Relaxed surfaces of Ta3GaSi (Pmc21)

Miller indices refer to the conventional cell with roughly a = 3.5 Å, b = 6.8 Å, c = 6.8 Å. A slab's termination, or an adsorbate's site, needn't be the most stable one. Unless it was free, the lattice is the bulk crystal's, which may come from another functional.

A (121) slab (8 Ga, 8 Si and 24 Ta atoms), relaxed in r2SCAN with the first 20 atoms held:
40
Lattice="7.6006 0 0 -3.2256 9.1969 0 0 0 23.231" pbc="T T F"
Si 5.159 5.016 6.094
Si 2.202 2.724 6.186
Ta 4.826 7.559 6.422
Ga 2.085 7.895 6.516
Ga 0.5 1.02 6.566
Ta -0.329 3.574 6.599
Ta 3.059 0.186 6.715
Ta -0.268 6.528 6.671
Ta 2.644 5.182 7.051
Ta 4.37 2.991 7.639
Ta 6.243 0.584 8.491
Si 0.517 4.899 8.53
Si 3.511 7.177 8.55
Ta 1.636 2.514 8.829
Ta 5.524 5.583 8.753
Ta -1.854 8.576 8.841
Ga 3.613 0.822 9.096
Ga -0.994 3.097 9.119
Ta 0.917 7.339 9.251
Ta 2.753 5.068 9.95
Si 5.123 0.057 10.796
Ta 4.626 2.672 10.782
Si -1.083 6.975 10.812
Ta -0.228 1.473 11.137
Ta 3.94 7.7 11.072
Ta 0.035 4.578 11.194
Ga 2.058 2.896 11.376
Ga 4.989 5.187 11.393
Ta 2.509 0.236 11.567
Ta 1.13 7.191 12.306
Ta 2.912 4.886 12.919
Ta 5.514 0.714 13.158
Ta 5.82 3.56 13.312
Ta -1.65 6.72 13.312
Si -2.762 9.118 13.394
Si 3.471 2.33 13.486
Ta 0.809 2.448 13.601
Ga 3.29 7.308 13.926
Ga 0.391 5.087 13.991
Ta -0.272 9.014 14.186

A (121) slab (8 Ga, 8 Si and 24 Ta atoms), relaxed in r2SCAN with the first 20 atoms held:
40
Lattice="7.6006 0 0 -3.2256 9.1969 0 0 0 23.231" pbc="T T F"
Ta -0.273 9.013 6.563
Ga 0.392 5.087 6.779
Ga 3.278 7.313 6.821
Ta 0.791 2.44 7.127
Si 3.465 2.329 7.253
Ta 5.813 3.563 7.418
Ta -1.642 6.723 7.421
Si -2.758 9.11 7.352
Ta 5.525 0.725 7.549
Ta 2.91 4.888 7.819
Ta 1.14 7.168 8.491
Ta 2.53 0.242 9.19
Ga 2 2.922 9.344
Ga 4.994 5.197 9.322
Ta -0.241 1.479 9.599
Ta 0.023 4.614 9.611
Ta 3.911 7.683 9.688
Si 5.124 0.08 9.89
Ta 4.63 2.684 9.95
Si -1.095 6.999 9.91
Ta 2.768 5.061 10.788
Ta 0.922 7.358 11.51
Ga 3.641 0.859 11.631
Ga -1.016 3.091 11.621
Ta 1.594 2.486 11.915
Ta -1.88 8.594 11.901
Ta 5.523 5.582 11.969
Si 0.536 4.917 12.156
Si 3.461 7.191 12.19
Ta 6.233 0.584 12.312
Ta 4.365 2.999 13.106
Ta 2.63 5.18 13.683
Ta 3.057 0.19 14.005
Ta -0.269 6.529 14.05
Ta -0.322 3.589 14.116
Ga 0.497 1.022 14.217
Ta 4.814 7.562 14.307
Ga 2.074 7.889 14.255
Si 2.196 2.725 14.549
Si 5.159 5.023 14.629

A (121) slab with H added as an adsorbate (8 Ga, 1 H, 8 Si and 24 Ta atoms), relaxed in r2SCAN with the first 20 atoms held:
41
Lattice="7.6006 0 0 -3.2256 9.1969 0 0 0 23.231" pbc="T T F"
Ta -0.273 9.013 6.563
Ga 0.392 5.087 6.779
Ga 3.278 7.313 6.821
Ta 0.791 2.44 7.127
Si 3.465 2.329 7.253
Ta 5.813 3.563 7.418
Ta -1.642 6.723 7.421
Si -2.758 9.11 7.352
Ta 5.525 0.725 7.549
Ta 2.91 4.888 7.819
Ta 1.14 7.168 8.491
Ta 2.53 0.242 9.19
Ga 2 2.922 9.344
Ga 4.994 5.197 9.322
Ta -0.241 1.479 9.599
Ta 0.023 4.614 9.611
Ta 3.911 7.683 9.688
Si 5.124 0.08 9.89
Ta 4.63 2.684 9.95
Si -1.095 6.999 9.91
Ta 2.769 5.06 10.788
Ta 0.918 7.35 11.51
Ga 3.64 0.858 11.614
Ga -1.016 3.086 11.622
Ta 1.6 2.482 11.919
Ta -1.875 8.589 11.911
Ta 5.525 5.578 11.974
Si 0.541 4.908 12.152
Si 3.46 7.189 12.18
Ta 6.219 0.58 12.327
Ta 4.362 2.985 13.108
Ta 2.635 5.186 13.686
Ta 3.074 0.205 13.982
Ta -0.326 3.588 14.117
Ta -0.267 6.506 14.066
Ga 0.498 1.026 14.193
Ga 2.078 7.886 14.24
Ta 4.789 7.552 14.319
Si 2.19 2.72 14.555
Si 5.154 5.012 14.634
H -1.014 7.942 15.2

A (121) slab with H added as an adsorbate (8 Ga, 1 H, 8 Si and 24 Ta atoms), relaxed in r2SCAN with the first 20 atoms held:
41
Lattice="7.6006 0 0 -3.2256 9.1969 0 0 0 23.231" pbc="T T F"
Si 5.159 5.016 6.094
Si 2.202 2.724 6.186
Ta 4.826 7.559 6.422
Ga 2.085 7.895 6.516
Ga 0.5 1.02 6.566
Ta -0.329 3.574 6.599
Ta 3.059 0.186 6.715
Ta -0.268 6.528 6.671
Ta 2.644 5.182 7.051
Ta 4.37 2.991 7.639
Ta 6.243 0.584 8.491
Si 0.517 4.899 8.53
Si 3.511 7.177 8.55
Ta 1.636 2.514 8.829
Ta 5.524 5.583 8.753
Ta -1.854 8.576 8.841
Ga 3.613 0.822 9.096
Ga -0.994 3.097 9.119
Ta 0.917 7.339 9.251
Ta 2.753 5.068 9.95
Si 5.12 0.059 10.797
Ta 4.63 2.679 10.776
Si -1.082 6.983 10.825
Ta -0.229 1.473 11.131
Ta 3.937 7.69 11.06
Ta 0.034 4.585 11.185
Ga 2.06 2.896 11.376
Ga 4.993 5.192 11.4
Ta 2.506 0.236 11.561
Ta 1.133 7.186 12.298
Ta 2.925 4.877 12.919
Ta 5.486 0.691 13.164
Ta 5.832 3.553 13.303
Si -2.804 9.113 13.323
Ta -1.602 6.734 13.378
Si 3.492 2.333 13.491
Ta 0.82 2.419 13.598
Ga 3.276 7.301 13.939
Ga 0.426 5.04 13.954
Ta -0.366 9.058 14.212
H -1.052 7.45 15.056

A (121) slab with H added as an adsorbate (8 Ga, 1 H, 8 Si and 24 Ta atoms), relaxed in r2SCAN with the first 20 atoms held:
41
Lattice="7.6006 0 0 -3.2256 9.1969 0 0 0 23.231" pbc="T T F"
Si 5.159 5.016 6.094
Si 2.202 2.724 6.186
Ta 4.826 7.559 6.422
Ga 2.085 7.895 6.516
Ga 0.5 1.02 6.566
Ta -0.329 3.574 6.599
Ta 3.059 0.186 6.715
Ta -0.268 6.528 6.671
Ta 2.644 5.182 7.051
Ta 4.37 2.991 7.639
Ta 6.243 0.584 8.491
Si 0.517 4.899 8.53
Si 3.511 7.177 8.55
Ta 1.636 2.514 8.829
Ta 5.524 5.583 8.753
Ta -1.854 8.576 8.841
Ga 3.613 0.822 9.096
Ga -0.994 3.097 9.119
Ta 0.917 7.339 9.251
Ta 2.753 5.068 9.95
Si 5.125 0.064 10.801
Ta 4.628 2.68 10.777
Si -1.086 6.979 10.812
Ta -0.226 1.478 11.138
Ta 3.928 7.701 11.076
Ta 0.024 4.579 11.194
Ga 2.054 2.9 11.371
Ga 4.976 5.196 11.387
Ta 2.524 0.24 11.561
Ta 1.132 7.186 12.302
Ta 2.91 4.878 12.93
Ta 5.52 0.711 13.187
Ta 5.82 3.585 13.31
Ta -1.649 6.701 13.309
Si -2.738 9.085 13.361
Si 3.477 2.332 13.467
Ta 0.817 2.422 13.602
Ga 3.289 7.307 13.936
Ga 0.397 5.084 13.995
Ta -0.256 9.016 14.18
H 6.575 2.127 14.378

A (121) slab with OH added as an adsorbate (8 Ga, 1 H, 1 O, 8 Si and 24 Ta atoms), relaxed in r2SCAN with the first 20 atoms held:
42
Lattice="7.6006 0 0 -3.2256 9.1969 0 0 0 23.231" pbc="T T F"
Si 5.159 5.016 6.094
Si 2.202 2.724 6.186
Ta 4.826 7.559 6.422
Ga 2.085 7.895 6.516
Ga 0.5 1.02 6.566
Ta -0.329 3.574 6.599
Ta 3.059 0.186 6.715
Ta -0.268 6.528 6.671
Ta 2.644 5.182 7.051
Ta 4.37 2.991 7.639
Ta 6.243 0.584 8.491
Si 0.517 4.899 8.53
Si 3.511 7.177 8.55
Ta 1.636 2.514 8.829
Ta 5.524 5.583 8.753
Ta -1.854 8.576 8.841
Ga 3.613 0.822 9.096
Ga -0.994 3.097 9.119
Ta 0.917 7.339 9.251
Ta 2.753 5.068 9.95
Si 5.113 0.062 10.803
Ta 4.629 2.686 10.772
Si -1.09 6.984 10.839
Ta -0.231 1.473 11.128
Ta 3.93 7.689 11.057
Ta 0.03 4.588 11.182
Ga 2.059 2.899 11.378
Ga 4.994 5.2 11.406
Ta 2.493 0.235 11.535
Ta 1.114 7.192 12.309
Ta 2.928 4.892 12.919
Ta 5.458 0.682 13.18
Ta 5.844 3.55 13.289
Si -2.809 9.106 13.275
Ta -1.606 6.713 13.435
Si 3.501 2.356 13.488
Ta 0.835 2.398 13.602
Ga 0.439 5.011 13.928
Ga 3.259 7.316 13.936
Ta -0.394 9.119 14.239
O -1.072 7.537 15.393
H -0.48 6.98 15.91

A (121) slab with OH added as an adsorbate (8 Ga, 1 H, 1 O, 8 Si and 24 Ta atoms), relaxed in r2SCAN with the first 20 atoms held:
42
Lattice="7.6006 0 0 -3.2256 9.1969 0 0 0 23.231" pbc="T T F"
Si 5.159 5.016 6.094
Si 2.202 2.724 6.186
Ta 4.826 7.559 6.422
Ga 2.085 7.895 6.516
Ga 0.5 1.02 6.566
Ta -0.329 3.574 6.599
Ta 3.059 0.186 6.715
Ta -0.268 6.528 6.671
Ta 2.644 5.182 7.051
Ta 4.37 2.991 7.639
Ta 6.243 0.584 8.491
Si 0.517 4.899 8.53
Si 3.511 7.177 8.55
Ta 1.636 2.514 8.829
Ta 5.524 5.583 8.753
Ta -1.854 8.576 8.841
Ga 3.613 0.822 9.096
Ga -0.994 3.097 9.119
Ta 0.917 7.339 9.251
Ta 2.753 5.068 9.95
Si 5.104 0.06 10.811
Ta 4.617 2.683 10.777
Si -1.081 6.984 10.811
Ta -0.24 1.469 11.137
Ta 3.937 7.702 11.074
Ta 0.031 4.585 11.192
Ga 2.044 2.894 11.37
Ga 4.985 5.202 11.413
Ta 2.477 0.246 11.499
Ta 1.107 7.211 12.329
Ta 2.897 4.868 12.92
Ta 5.483 0.681 13.186
Ta 5.813 3.547 13.302
Ta -1.616 6.755 13.313
Si 3.463 2.301 13.434
Si -2.763 9.118 13.36
Ta 0.795 2.442 13.603
Ga 3.316 7.28 13.899
Ga 0.393 5.063 13.969
Ta -0.331 9.081 14.393
O -0.018 8.774 16.217
H 0.346 8.346 16.989
